Relaxed point defects in ZnSnP2 (Cm)

Each is one defect in a periodic cell, named by the atoms that it adds and removes. Nearby atoms may have rearranged, and its site needn't be the most stable one. Unless it was free, the lattice is the bulk crystal's, which may come from another functional.

One Zn vacancy (P36Sn18Zn17), relaxed in r2SCAN:
71
Lattice="10.3976 6.0079 0.0003 10.3976 -6.0079 0.0003 25.4382 0 -13.0323" pbc="T T T"
P 29.63 -2.029 -12.958
P 29.63 2.029 -12.958
P 40.101 0 -12.943
Sn 32.036 -2.001 -12.104
Sn 32.036 2.001 -12.104
Sn 42.446 0 -12.033
P 36.124 -4.105 -11.874
P 36.214 0 -11.869
P 36.124 4.105 -11.874
Sn 28.147 -1.958 -10.916
Sn 38.561 0 -10.932
Sn 28.147 1.958 -10.916
P 32.274 -3.988 -10.504
P 32.302 0 -10.531
P 32.274 3.988 -10.504
Sn 34.763 0 -9.816
Sn 24.308 -1.986 -9.743
Sn 24.308 1.986 -9.743
P 28.535 -3.988 -9.46
P 28.535 3.988 -9.46
P 28.572 0 -9.406
Zn 20.377 -2.006 -8.573
Zn 30.827 0 -8.58
Zn 20.377 2.006 -8.573
P 24.693 -4.012 -8.305
P 24.681 0 -8.251
P 24.693 4.012 -8.305
Zn 26.988 -4.006 -7.643
Zn 26.989 0 -7.611
Zn 26.988 4.006 -7.643
P 31.298 -2.004 -7.462
P 20.89 0 -7.458
P 31.298 2.004 -7.462
Zn 23.057 -3.98 -6.504
Zn 23.063 0 -6.456
Zn 23.057 3.98 -6.504
P 27.358 -2.013 -6.406
P 16.958 0 -6.411
P 27.358 2.013 -6.406
Sn 19.341 -3.969 -5.538
Sn 19.332 0 -5.524
Sn 19.341 3.969 -5.538
P 23.461 -2.021 -5.267
P 13.106 0 -5.341
P 23.461 2.021 -5.267
Sn 25.811 -2.045 -4.414
Sn 15.442 0 -4.389
Sn 25.811 2.045 -4.414
P 19.735 -1.988 -3.991
P 9.214 0 -4.022
P 19.735 1.988 -3.991
Sn 11.662 0 -3.277
Sn 22.185 -1.697 -3.012
P 26.271 0 -2.988
Sn 22.185 1.697 -3.012
P 15.916 -1.979 -2.892
P 15.916 1.979 -2.892
Zn 18.202 -2.023 -2.167
Zn 18.202 2.023 -2.167
Zn 7.712 0 -2.135
P 11.994 -2.009 -1.851
P 11.994 2.009 -1.851
Zn 14.25 -1.963 -1.19
Zn 14.25 1.963 -1.19
Zn 4.196 0 -1.068
P 8.176 -1.998 -0.97
P 8.176 1.998 -0.97
P 18.731 0 -0.86
Zn 10.369 -1.981 -0.144
P 20.828 0 -0.068
Zn 10.369 1.981 -0.144
